Relaxed structures from a DFT study of interstitial H in amorphous In-Ga-Zn oxide (In:Ga:Zn = 10:1:1)

They can include metastable forms and reference structures, such as a clean host or a free molecule. Learned potentials proposed many of the starting structures, and made any amorphous part.

A periodic cell (Ga6HIn60O105Zn6, charge +1), relaxed in r2SCAN:
178
Lattice="13.3139 0 0 0 13.3139 0 0 0 13.3139" pbc="T T T"
O 12.486 2.215 0.08
O 1.855 7.743 0.079
In 13.04 7.847 0.126
O 8.703 10.7 0.11
In 6.266 3.361 0.24
O 2.367 4.872 0.152
Zn 10.802 5.727 0.177
In 6.242 6.699 0.356
O 1.917 2.378 0.508
In 6.814 9.62 0.565
In 10.329 9.637 0.692
O 12.691 5.692 0.796
O 6.21 11.602 0.847
In 8.194 12.637 0.948
O 10.073 0.246 0.983
O 4.921 8.473 0.952
In 2.973 9.598 0.973
O 4.667 2.307 1.065
In 13.082 11.456 1.08
O 4.845 5.418 1.277
In 0.526 1.165 1.384
In 3.006 6.484 1.407
O 9.593 3.174 1.646
Ga 8.482 4.711 1.657
In 2.984 3.478 1.975
O 9.969 5.832 1.951
O 1.371 10.602 1.955
O 11.426 10.818 2.174
O 6.942 0.466 2.323
O 6.987 3.627 2.276
O 7.394 6.274 2.278
O 12.776 8.052 2.316
In 5.251 12.221 2.543
O 12.88 13.112 2.485
O 2.779 8.191 2.627
O 9.534 9.106 2.616
O 2.135 5.229 2.838
O 6.79 9.236 2.768
O 3.839 10.673 2.756
In 11.916 5.854 2.91
In 10.826 12.793 2.937
In 5.654 2.041 2.98
O 12.038 3.627 3.144
O 4.181 0.525 3.177
O 8.861 11.949 3.193
O 1.572 2.013 3.267
Ga 10.312 2.913 3.297
In 5.859 5.221 3.284
In 4.84 8.673 3.32
In 8.732 7.341 3.36
In 11.441 9.178 3.55
O 4.36 3.654 3.567
Ga 2.147 10.878 3.613
In 1.11 7.846 3.822
O 9.997 1.226 3.985
O 4.655 6.713 4.057
In 7.96 10.291 4.136
Ga 2.753 0.874 4.221
O 10.639 7.126 4.195
In 7.859 0.193 4.297
O 6.349 11.845 4.35
O 13.156 6.345 4.466
O 1.908 12.525 4.463
In 0.149 3.073 4.555
O 9.505 3.971 4.596
In 3.202 5.314 4.718
O 6.683 1.911 4.825
O 1.268 9.755 4.809
O 11.475 12.361 4.952
O 6.847 5.283 5.145
O 8.394 8.477 5.203
O 4.538 9.581 5.202
Zn 7.701 3.573 5.286
O 1.605 4.202 5.478
O 2.162 7.067 5.523
In 0.1 12.701 5.461
O 11.638 9.415 5.588
O 12.923 1.418 5.813
O 3.374 1.493 5.794
In 10.602 0.649 6.068
O 12.373 4.119 6.12
Ga 10.558 4.202 6.124
In 5.355 11.28 6.147
In 10.665 7.638 6.213
O 8.65 13.309 6.225
O 4.241 4.119 6.341
In 0.488 5.823 6.407
In 5.325 1.928 6.518
In 3.241 8.629 6.484
O 7.325 10.622 6.634
Zn 2.641 3.061 6.675
H 7.934 6.141 6.687
In 5.669 5.434 6.945
O 9.967 5.747 6.87
In 13.21 9.605 6.914
O 10.173 2.623 7.036
O 5.796 13.163 7.126
O 6.923 3.33 7.165
In 7.613 8.665 7.21
O 12.57 7.38 7.326
O 0.361 11.689 7.291
O 4.369 7.13 7.39
O 7.484 6.476 7.494
In 12.584 2.336 7.808
O 1.719 9.213 7.831
O 4.198 10.527 7.771
In 7.805 12.379 7.877
O 11.44 0.418 8.004
O 1.359 2.889 8.04
O 9.575 8.291 7.958
O 1.675 5.96 8.17
In 8.498 2.729 8.362
O 2.798 13.129 8.398
O 4.478 1.911 8.517
In 2.248 11.162 8.487
O 12.39 4.153 8.847
In 9.364 6.189 8.811
Ga 3.336 6.613 8.875
Zn 12.933 12.666 8.898
O 12.109 9.638 8.966
Zn 10.159 9.843 9.003
O 6.73 8.682 9.128
In 4.801 13.132 9.086
O 8.495 0.825 9.227
O 4.993 5.418 9.166
O 9.281 11.545 9.181
In 2.208 1.546 9.391
In 12.505 7.567 9.406
O 9.506 4.163 9.546
O 6.528 11.826 9.49
O 0.084 1.185 9.637
In 1.112 4.509 9.566
Zn 10.305 13.299 9.611
In 5.214 10.045 9.666
In 5.02 3.385 9.798
O 3.962 8.265 9.942
O 7.082 3.141 10.073
O 10.819 6.711 10.247
In 6.004 7.047 10.168
O 0.984 11.398 10.193
O 2.869 3.541 10.299
O 8.03 6.345 10.535
O 3.978 11.595 10.457
In 11.382 3.825 10.603
O 2.413 6.269 10.579
O 11.761 12.362 10.636
In 12.576 10.402 10.941
In 7.372 1.187 10.997
O 9.752 9.577 10.956
O 5.314 0.724 11.09
O 0.17 8.296 11.113
In 8.197 10.999 11.054
O 10.835 1.761 11.193
O 2.239 0.868 11.336
O 13.291 4.363 11.334
In 2.329 8.27 11.343
In 8.32 4.325 11.372
In 12.724 0.772 11.586
In 9.343 7.682 11.621
O 6.294 10.192 11.702
In 3.555 5.015 11.81
In 2.273 12.111 11.782
O 5.164 6.378 11.906
O 4.888 3.36 11.96
O 7.678 12.781 12.11
In 5.439 12.106 12.151
O 10.258 4.323 12.326
O 2.545 10.107 12.356
In 3.704 1.526 12.635
O 8.02 2.406 12.588
O 12.339 9.994 13.018
O 0.475 12.884 13.024
O 10.855 7.706 13.147
O 7.796 7.956 13.056
O 3.764 12.771 13.233
In 10.19 2.118 13.253
In 0.43 4.03 13.276
O 7.596 5 13.259

A periodic cell (Ga6HIn60O105Zn6, charge +1), relaxed in HSE06:
178
Lattice="13.3139 0 0 0 13.3139 0 0 0 13.3139" pbc="T T T"
O 12.505 2.254 0.106
O 2.37 4.876 0.145
O 1.825 7.744 0.079
In 6.276 3.354 0.231
Zn 10.805 5.745 0.201
In 13.022 7.868 0.153
O 8.688 10.687 0.151
In 6.223 6.699 0.35
O 1.936 2.38 0.516
In 6.772 9.633 0.528
In 10.312 9.642 0.725
O 12.694 5.711 0.81
O 6.199 11.627 0.837
O 4.879 8.475 0.913
In 8.19 12.631 0.945
O 10.05 0.258 0.993
In 2.958 9.601 0.961
O 4.686 2.306 1.059
In 13.067 11.466 1.061
O 4.837 5.447 1.283
In 0.532 1.179 1.368
In 2.994 6.491 1.402
O 9.604 3.192 1.662
Ga 8.477 4.718 1.659
O 1.372 10.636 1.914
In 2.998 3.482 1.968
O 9.975 5.832 1.98
O 11.426 10.806 2.18
O 6.949 0.446 2.345
O 6.981 3.629 2.264
O 7.404 6.275 2.295
O 12.753 8.059 2.334
O 12.853 13.124 2.419
O 2.755 8.194 2.614
In 5.265 12.196 2.563
O 9.525 9.091 2.652
O 6.712 9.297 2.7
O 3.82 10.679 2.748
O 2.155 5.222 2.828
In 11.92 5.866 2.933
In 10.827 12.803 2.935
In 5.664 2.03 2.975
O 4.2 0.51 3.176
O 12.032 3.659 3.19
O 8.874 11.952 3.198
O 1.567 2.011 3.269
Ga 10.312 2.928 3.319
In 5.858 5.223 3.277
In 4.811 8.681 3.313
In 8.747 7.309 3.395
O 4.374 3.65 3.542
In 11.436 9.183 3.572
Ga 2.121 10.898 3.584
In 1.11 7.867 3.833
O 10.013 1.231 3.99
O 4.652 6.718 4.029
In 7.957 10.265 4.032
Ga 2.765 0.878 4.208
O 10.632 7.13 4.237
In 7.856 0.168 4.308
O 6.367 11.812 4.36
O 1.888 12.543 4.442
O 13.154 6.382 4.484
In 0.155 3.079 4.566
O 9.509 3.959 4.634
In 3.208 5.32 4.702
O 6.677 1.887 4.826
O 1.207 9.783 4.753
O 11.501 12.394 4.943
O 6.824 5.26 5.146
O 8.268 8.493 5.148
O 4.504 9.585 5.196
Zn 7.691 3.558 5.298
O 1.61 4.213 5.464
O 2.174 7.078 5.516
In 0.111 12.727 5.476
O 11.647 9.392 5.605
O 12.945 1.434 5.822
O 3.394 1.502 5.777
In 10.597 0.65 6.066
O 12.387 4.132 6.136
Ga 10.573 4.188 6.153
In 5.374 11.246 6.156
O 8.658 13.291 6.224
O 4.234 4.146 6.318
In 10.742 7.594 6.252
In 0.519 5.827 6.407
In 5.335 1.897 6.524
In 3.267 8.608 6.501
Zn 2.651 3.069 6.663
H 7.933 6.129 6.679
O 7.298 10.609 6.714
In 5.666 5.424 6.943
O 9.99 5.736 6.904
In 13.216 9.63 6.909
O 10.169 2.609 7.049
O 5.793 13.141 7.131
O 6.928 3.296 7.175
In 7.616 8.651 7.193
O 0.376 11.698 7.28
O 4.366 7.111 7.406
O 12.606 7.376 7.363
O 7.484 6.465 7.481
In 12.609 2.314 7.815
O 1.728 9.246 7.781
O 4.206 10.516 7.776
O 9.575 8.284 7.917
In 7.796 12.37 7.871
O 11.468 0.415 7.983
O 1.377 2.864 8.041
O 1.693 5.917 8.172
In 8.504 2.732 8.38
O 2.821 13.127 8.408
O 4.505 1.906 8.523
In 2.269 11.168 8.469
In 9.353 6.188 8.822
O 12.397 4.087 8.878
Ga 3.337 6.586 8.888
Zn 12.96 12.665 8.903
O 12.102 9.656 8.977
Zn 10.143 9.827 9
O 6.699 8.649 9.108
In 4.817 13.127 9.096
O 8.51 0.831 9.237
O 4.999 5.398 9.165
O 9.276 11.543 9.155
In 2.222 1.538 9.393
In 12.477 7.602 9.426
O 6.537 11.815 9.495
Zn 10.311 13.244 9.55
O 9.511 4.167 9.56
In 1.11 4.486 9.567
O 0.102 1.174 9.659
In 5.213 10.03 9.661
In 5.033 3.372 9.81
O 3.951 8.26 9.954
O 7.093 3.143 10.093
O 10.79 6.762 10.237
In 5.998 7.027 10.161
O 1.007 11.401 10.173
O 2.876 3.546 10.29
O 8.028 6.342 10.538
O 3.996 11.589 10.451
In 11.386 3.814 10.63
O 2.419 6.268 10.585
O 11.769 12.352 10.623
O 9.652 9.568 10.924
In 12.621 10.415 10.941
In 7.399 1.187 11.006
In 8.161 11.017 11.016
O 5.354 0.715 11.084
O 0.175 8.315 11.101
O 2.296 0.861 11.32
O 10.86 1.786 11.253
O 13.291 4.389 11.337
In 8.328 4.331 11.381
In 2.324 8.26 11.351
In 12.701 0.761 11.584
In 9.306 7.698 11.632
O 6.282 10.212 11.699
In 3.552 5.003 11.805
In 2.292 12.111 11.764
O 5.173 6.345 11.892
O 4.884 3.349 11.963
In 5.442 12.12 12.143
O 7.702 12.776 12.105
O 10.255 4.356 12.328
O 2.521 10.104 12.348
In 3.712 1.52 12.648
O 8.028 2.411 12.592
O 7.751 7.957 13.046
O 12.326 10.005 13.008
O 0.463 12.893 12.996
O 10.829 7.733 13.152
O 3.765 12.772 13.206
In 10.197 2.128 13.284
In 0.433 4.055 13.271
O 7.588 4.998 13.264

A periodic cell (Ga6HIn60O105Zn6, charge +1), relaxed in r2SCAN:
178
Lattice="13.3139 0 0 0 13.3139 0 0 0 13.3139" pbc="T T T"
O 1.828 7.746 0.042
O 12.508 2.213 0.079
O 2.409 4.869 0.1
In 13.016 7.858 0.105
O 8.679 10.689 0.147
In 6.27 3.354 0.241
Zn 10.813 5.699 0.185
In 6.261 6.692 0.254
O 1.923 2.383 0.537
In 6.774 9.623 0.588
In 10.276 9.588 0.732
O 12.713 5.693 0.783
O 4.873 8.431 0.937
In 2.952 9.593 0.939
O 6.189 11.623 0.867
In 8.201 12.627 0.947
O 10.085 0.235 0.994
O 4.669 2.306 1.088
In 13.027 11.451 1.062
O 4.873 5.428 1.229
In 3.018 6.501 1.334
In 0.526 1.156 1.389
O 9.604 3.157 1.644
Ga 8.491 4.698 1.663
O 1.37 10.646 1.885
In 3.027 3.455 2.009
O 9.996 5.804 1.973
O 11.384 10.807 2.175
O 6.993 3.619 2.274
O 7.418 6.276 2.272
O 12.719 8.088 2.297
O 6.985 0.436 2.353
O 12.89 13.1 2.504
O 2.727 8.18 2.611
In 5.294 12.168 2.614
O 9.489 9.053 2.681
O 3.801 10.685 2.738
O 2.181 5.213 2.762
O 6.693 9.337 2.774
In 11.956 5.845 2.897
In 10.824 12.791 2.949
In 5.709 2.016 2.979
O 12.071 3.606 3.129
O 4.239 0.505 3.203
In 5.849 5.25 3.238
O 8.883 11.9 3.233
O 1.628 2.033 3.289
Ga 10.337 2.908 3.292
In 4.778 8.705 3.313
In 8.787 7.22 3.435
O 4.431 3.639 3.631
In 11.411 9.204 3.584
Ga 2.102 10.956 3.557
In 1.024 8.004 3.796
O 9.999 1.226 3.997
O 4.659 6.746 4.037
Ga 2.815 0.897 4.234
O 10.717 7.097 4.23
In 7.984 10.214 4.151
In 7.895 0.141 4.316
O 13.299 6.298 4.37
O 6.379 11.815 4.411
O 1.946 12.574 4.478
In 0.185 3.103 4.556
O 9.53 3.995 4.564
In 3.035 5.606 4.647
O 1.016 9.935 4.684
O 6.732 1.876 4.838
O 11.472 12.377 4.965
O 6.869 5.265 5.079
O 8.391 8.388 5.245
O 4.423 9.614 5.188
Zn 7.737 3.568 5.257
H 4.498 3.84 5.256
In 0.106 12.703 5.43
O 1.649 4.272 5.464
O 2.08 7.272 5.54
O 11.538 9.441 5.626
O 12.967 1.436 5.806
O 3.509 1.589 5.76
In 10.589 0.654 6.082
Ga 10.557 4.226 6.115
O 12.379 4.15 6.091
O 4.271 4.258 6.141
In 10.575 7.654 6.24
In 5.377 11.19 6.178
O 8.644 13.278 6.263
In 0.44 5.866 6.404
In 5.466 1.728 6.565
Zn 2.674 3.092 6.629
In 3.286 8.661 6.617
O 7.328 10.514 6.678
In 5.855 5.455 6.914
O 9.97 5.745 6.892
In 13.146 9.648 6.907
O 10.139 2.637 6.992
O 6.902 3.309 7.138
O 5.82 13.047 7.17
O 4.41 7.084 7.347
O 12.544 7.405 7.309
In 7.564 8.541 7.294
O 0.338 11.725 7.286
In 12.622 2.336 7.79
O 1.659 9.263 7.805
O 4.189 10.477 7.807
In 7.825 12.296 7.906
O 11.421 0.458 8.011
O 1.417 2.887 8.001
O 7.295 6.508 7.976
O 9.55 8.277 8.008
O 1.724 5.914 8.102
In 8.497 2.722 8.353
O 2.827 13.124 8.378
O 4.53 1.876 8.483
In 2.223 11.174 8.494
O 12.427 4.147 8.823
In 9.292 6.144 8.804
Ga 3.356 6.572 8.852
Zn 12.899 12.676 8.882
O 12.074 9.658 8.961
Zn 10.119 9.838 9.023
O 4.9 5.317 9.104
In 4.811 13.092 9.128
O 8.48 0.819 9.218
O 9.295 11.555 9.227
O 6.764 8.787 9.278
In 2.215 1.531 9.378
In 12.43 7.582 9.39
O 9.521 4.12 9.549
O 6.531 11.801 9.539
Zn 10.301 0.024 9.647
O 0.097 1.194 9.595
In 1.144 4.506 9.552
In 5.024 3.328 9.812
O 3.839 8.262 9.846
In 5.16 9.999 9.766
In 6.155 6.903 9.935
O 7.088 3.132 10.071
O 10.799 6.668 10.235
O 0.972 11.397 10.199
O 2.879 3.486 10.301
O 3.959 11.601 10.476
In 11.401 3.827 10.581
O 2.381 6.226 10.552
O 11.777 12.387 10.628
O 8.09 6.285 10.65
In 12.547 10.416 10.937
In 7.375 1.168 10.995
O 9.735 9.576 10.983
O 5.303 0.738 11.09
O 0.123 8.294 11.096
In 8.14 10.963 11.058
O 10.857 1.749 11.181
O 2.183 0.87 11.34
O 0.002 4.303 11.315
In 2.274 8.257 11.286
In 8.355 4.277 11.394
In 12.773 0.796 11.567
In 9.347 7.673 11.631
In 3.605 5.038 11.762
O 5.251 6.364 11.753
O 6.235 10.209 11.776
In 2.249 12.105 11.797
O 4.886 3.345 11.974
O 7.665 12.77 12.122
In 5.422 12.135 12.193
O 10.295 4.287 12.337
O 2.545 10.091 12.318
In 3.664 1.551 12.635
O 8.028 2.382 12.591
O 12.296 9.988 13.01
O 0.456 12.884 13.034
O 7.822 7.983 13.105
O 10.84 7.682 13.166
O 3.726 12.803 13.226
In 10.223 2.105 13.252
In 0.467 4.036 13.263
O 7.615 4.978 13.27

A periodic cell (Ga6HIn60O105Zn6, charge +1), relaxed in HSE06:
178
Lattice="13.3139 0 0 0 13.3139 0 0 0 13.3139" pbc="T T T"
O 1.806 7.742 0.042
O 12.518 2.245 0.089
O 2.408 4.873 0.092
In 13.005 7.873 0.126
In 6.276 3.349 0.233
Zn 10.822 5.715 0.194
In 6.239 6.692 0.234
O 8.674 10.682 0.187
O 1.933 2.387 0.544
In 6.761 9.63 0.573
In 10.281 9.607 0.741
O 12.716 5.707 0.794
O 4.858 8.459 0.916
In 2.947 9.594 0.935
O 6.188 11.633 0.87
In 8.198 12.623 0.944
O 10.06 0.25 1.008
In 13.03 11.463 1.047
O 4.68 2.308 1.086
O 4.868 5.466 1.228
In 3.001 6.495 1.333
In 0.524 1.169 1.362
O 9.608 3.173 1.66
Ga 8.485 4.707 1.663
O 1.385 10.686 1.856
In 3.028 3.439 2.02
O 10.003 5.805 1.98
O 11.398 10.809 2.174
O 6.982 3.616 2.257
O 7.434 6.26 2.3
O 12.72 8.103 2.305
O 6.992 0.418 2.37
O 12.866 13.118 2.441
O 2.717 8.178 2.593
In 5.3 12.155 2.624
O 9.505 9.051 2.681
O 6.671 9.345 2.748
O 2.196 5.2 2.757
O 3.797 10.685 2.751
In 11.951 5.85 2.911
In 5.721 2.007 2.977
In 10.826 12.8 2.951
O 4.252 0.496 3.206
O 12.059 3.628 3.17
In 5.845 5.246 3.232
O 1.629 2.038 3.297
Ga 10.328 2.92 3.314
In 4.769 8.705 3.304
O 8.901 11.898 3.261
In 8.798 7.229 3.431
Ga 2.09 10.972 3.54
O 4.442 3.627 3.611
In 11.415 9.206 3.582
In 1.034 8.007 3.796
O 10.007 1.231 4.003
O 4.645 6.742 4
In 7.98 10.201 4.102
Ga 2.823 0.901 4.228
O 10.709 7.106 4.24
In 7.89 0.121 4.325
O 13.291 6.324 4.373
O 6.386 11.788 4.414
O 1.925 12.59 4.462
In 0.184 3.115 4.565
O 9.523 3.989 4.596
In 3.036 5.604 4.635
O 1.028 9.929 4.651
O 6.725 1.85 4.842
O 11.502 12.427 4.961
O 6.815 5.228 5.091
O 8.351 8.405 5.213
O 4.448 9.582 5.197
Zn 7.723 3.555 5.277
H 4.505 3.848 5.265
O 1.643 4.284 5.46
O 2.09 7.261 5.53
In 0.119 12.74 5.457
O 11.562 9.426 5.616
O 13.009 1.462 5.823
O 3.52 1.593 5.756
In 10.573 0.661 6.086
Ga 10.562 4.218 6.138
O 12.384 4.163 6.105
O 4.253 4.281 6.125
In 10.604 7.645 6.247
In 5.389 11.159 6.184
O 8.65 13.253 6.262
In 0.45 5.877 6.402
In 5.468 1.699 6.574
Zn 2.668 3.096 6.618
In 3.292 8.646 6.61
O 7.31 10.497 6.72
In 5.837 5.45 6.925
O 10.001 5.749 6.913
In 13.142 9.663 6.907
O 10.11 2.63 6.994
O 6.895 3.277 7.155
O 5.813 13.026 7.172
O 12.555 7.413 7.324
In 7.566 8.527 7.282
O 0.344 11.731 7.279
O 4.388 7.072 7.364
In 12.656 2.316 7.801
O 1.662 9.293 7.751
O 4.185 10.472 7.804
In 7.812 12.279 7.893
O 11.447 0.469 7.993
O 1.436 2.867 8.015
O 7.303 6.495 7.958
O 9.546 8.282 7.975
O 1.703 5.906 8.12
In 8.493 2.726 8.373
O 2.845 13.118 8.401
O 4.56 1.86 8.502
In 2.236 11.176 8.472
In 9.293 6.145 8.805
O 12.431 4.083 8.853
Ga 3.34 6.572 8.87
Zn 12.923 12.677 8.888
O 12.07 9.673 8.97
Zn 10.11 9.827 9.028
O 4.907 5.307 9.099
In 4.825 13.081 9.142
O 8.488 0.827 9.231
O 6.706 8.747 9.249
O 9.286 11.553 9.198
In 2.233 1.525 9.389
In 12.412 7.607 9.393
O 6.536 11.782 9.528
O 0.118 1.18 9.625
O 9.525 4.124 9.559
In 1.142 4.493 9.559
Zn 10.3 13.289 9.591
In 5.035 3.322 9.816
O 3.78 8.281 9.845
In 5.141 9.98 9.762
In 6.165 6.871 9.925
O 7.094 3.136 10.092
O 10.773 6.724 10.219
O 0.999 11.399 10.183
O 2.887 3.495 10.29
O 3.982 11.591 10.483
In 11.402 3.803 10.601
O 2.387 6.221 10.562
O 8.093 6.283 10.648
O 11.782 12.371 10.61
In 12.599 10.423 10.932
In 7.397 1.169 11.007
O 9.641 9.571 10.959
In 8.105 10.98 11.022
O 5.343 0.718 11.096
O 0.122 8.306 11.079
O 10.868 1.761 11.23
O 2.255 0.86 11.331
O 13.307 4.334 11.318
In 2.258 8.251 11.298
In 8.363 4.283 11.4
In 12.736 0.776 11.565
In 9.318 7.686 11.639
O 5.246 6.349 11.734
In 3.603 5.024 11.758
O 6.233 10.222 11.772
In 2.273 12.106 11.783
O 4.885 3.335 11.974
O 7.687 12.763 12.119
In 5.43 12.135 12.195
O 10.292 4.307 12.335
O 2.508 10.091 12.326
O 8.033 2.389 12.595
In 3.683 1.539 12.653
O 12.299 10.003 12.997
O 0.446 12.895 13.003
O 7.785 7.977 13.101
O 10.828 7.71 13.16
O 3.737 12.796 13.215
In 10.224 2.117 13.28
In 0.471 4.056 13.254
O 7.603 4.979 13.271

A periodic cell (Ga6HIn60O105Zn6, charge -1), relaxed in r2SCAN:
178
Lattice="13.3139 0 0 0 13.3139 0 0 0 13.3139" pbc="T T T"
O 2.426 4.816 0.147
O 1.85 7.717 0.071
In 13.024 7.834 0.121
O 8.672 10.699 0.126
Zn 10.817 5.683 0.212
In 6.231 3.39 0.26
In 6.296 6.71 0.269
In 6.749 9.645 0.548
O 1.773 2.345 0.638
In 10.246 9.57 0.74
O 12.72 5.703 0.773
O 6.168 11.645 0.849
O 4.888 8.449 0.91
O 10.08 0.213 0.966
In 2.979 9.566 0.955
In 8.188 12.629 0.96
O 4.615 2.316 1.085
In 13.066 11.384 1.069
O 4.9 5.434 1.203
In 3.029 6.459 1.39
In 0.241 1.232 1.556
O 9.66 3.17 1.64
Ga 8.526 4.683 1.678
O 1.363 10.515 1.927
In 2.921 3.434 2.047
O 9.987 5.837 1.976
O 7.414 6.276 2.25
O 11.368 10.773 2.161
O 6.942 0.451 2.343
O 7.007 3.6 2.266
O 12.734 8.044 2.33
H 11.843 1.707 2.549
O 2.789 8.164 2.626
In 5.279 12.187 2.607
O 13.011 12.873 2.592
O 9.465 9.048 2.691
O 6.682 9.358 2.724
O 3.806 10.688 2.755
O 2.172 5.248 2.864
In 11.938 5.954 2.946
In 10.859 12.817 2.939
In 5.659 2.031 2.982
O 4.207 0.509 3.225
Ga 10.54 2.8 3.216
O 12.138 3.877 3.233
In 5.878 5.22 3.231
O 8.875 11.933 3.174
In 4.808 8.694 3.341
O 1.577 2.017 3.357
In 8.697 7.237 3.485
O 4.384 3.67 3.554
In 11.407 9.188 3.588
Ga 2.1 10.921 3.576
In 1.131 7.911 3.846
O 9.903 1.183 4.03
O 4.723 6.728 4.046
In 7.978 10.25 4.081
In 7.893 0.182 4.308
Ga 2.784 0.882 4.274
O 10.618 7.133 4.257
O 6.39 11.823 4.396
O 9.634 3.888 4.521
O 1.961 12.528 4.52
In 0.191 3.129 4.601
O 13.146 6.494 4.555
In 3.263 5.376 4.748
O 1.106 9.847 4.74
O 6.712 1.914 4.814
O 6.978 5.288 5.033
O 11.451 12.36 4.969
Zn 7.815 3.561 5.194
O 8.236 8.456 5.208
O 4.475 9.617 5.211
In 0.088 12.712 5.396
O 1.664 4.264 5.505
O 2.227 7.141 5.536
O 11.561 9.431 5.631
O 12.922 1.432 5.8
O 3.424 1.566 5.809
In 10.571 0.647 6.082
Ga 10.593 4.204 6.081
O 12.419 4.145 6.17
In 5.379 11.253 6.182
O 4.334 4.212 6.331
In 10.693 7.606 6.274
O 8.63 13.271 6.266
In 0.539 5.872 6.428
In 5.389 1.933 6.513
In 3.316 8.632 6.603
Zn 2.735 3.151 6.72
O 7.288 10.559 6.761
In 5.893 5.427 6.88
O 9.992 5.72 6.88
In 13.187 9.651 6.885
O 10.194 2.636 7.025
O 6.996 3.344 7.101
O 5.791 13.153 7.135
O 12.601 7.405 7.349
In 7.549 8.562 7.272
O 0.34 11.729 7.27
O 4.482 7.135 7.428
In 12.598 2.356 7.79
O 1.691 9.262 7.791
O 4.187 10.529 7.807
In 7.792 12.343 7.917
O 11.406 0.438 8.012
O 1.394 2.907 8.028
O 7.296 6.513 7.964
O 9.556 8.285 7.957
O 1.742 5.947 8.167
In 8.518 2.73 8.352
O 2.786 13.148 8.412
O 4.499 1.921 8.484
In 2.224 11.182 8.497
In 9.284 6.144 8.783
O 12.421 4.15 8.866
Ga 3.385 6.589 8.892
Zn 12.884 12.673 8.87
O 12.072 9.663 8.965
Zn 10.11 9.846 9.002
In 4.79 13.138 9.085
O 8.468 0.835 9.226
O 4.882 5.352 9.223
O 9.272 11.564 9.232
O 6.771 8.808 9.277
In 2.181 1.552 9.406
In 12.447 7.592 9.412
O 6.498 11.858 9.543
O 0.066 1.193 9.603
O 9.517 4.133 9.558
In 1.137 4.523 9.588
Zn 10.293 0.044 9.659
In 5.161 10.033 9.746
In 4.994 3.343 9.834
In 6.159 6.93 9.939
O 3.832 8.303 9.875
O 7.071 3.152 10.064
O 10.785 6.7 10.21
O 0.965 11.389 10.199
O 2.846 3.49 10.354
O 3.939 11.625 10.477
In 11.394 3.803 10.603
O 2.392 6.247 10.605
O 8.091 6.297 10.643
O 11.763 12.375 10.623
In 12.535 10.417 10.947
In 7.346 1.19 10.992
O 9.741 9.582 10.967
O 5.271 0.772 11.077
O 10.808 1.724 11.147
O 0.135 8.294 11.11
In 8.151 10.982 11.064
O 13.291 4.379 11.34
In 2.283 8.27 11.319
O 2.124 0.891 11.374
In 8.338 4.287 11.395
In 12.758 0.774 11.582
In 9.36 7.676 11.621
In 3.63 5.079 11.803
O 5.269 6.417 11.782
O 6.233 10.24 11.755
In 2.219 12.115 11.813
O 4.869 3.362 11.988
O 7.654 12.791 12.118
In 5.406 12.17 12.164
O 10.281 4.296 12.331
O 2.512 10.103 12.353
O 8.001 2.393 12.595
In 3.588 1.569 12.681
O 12.3 9.95 13.011
O 0.402 12.844 13.036
O 7.84 8.013 13.092
In 10.189 2.093 13.238
O 10.837 7.676 13.165
O 3.712 12.814 13.22
O 12.455 2.213 13.287
In 0.457 4.027 13.268
O 7.626 4.978 13.279
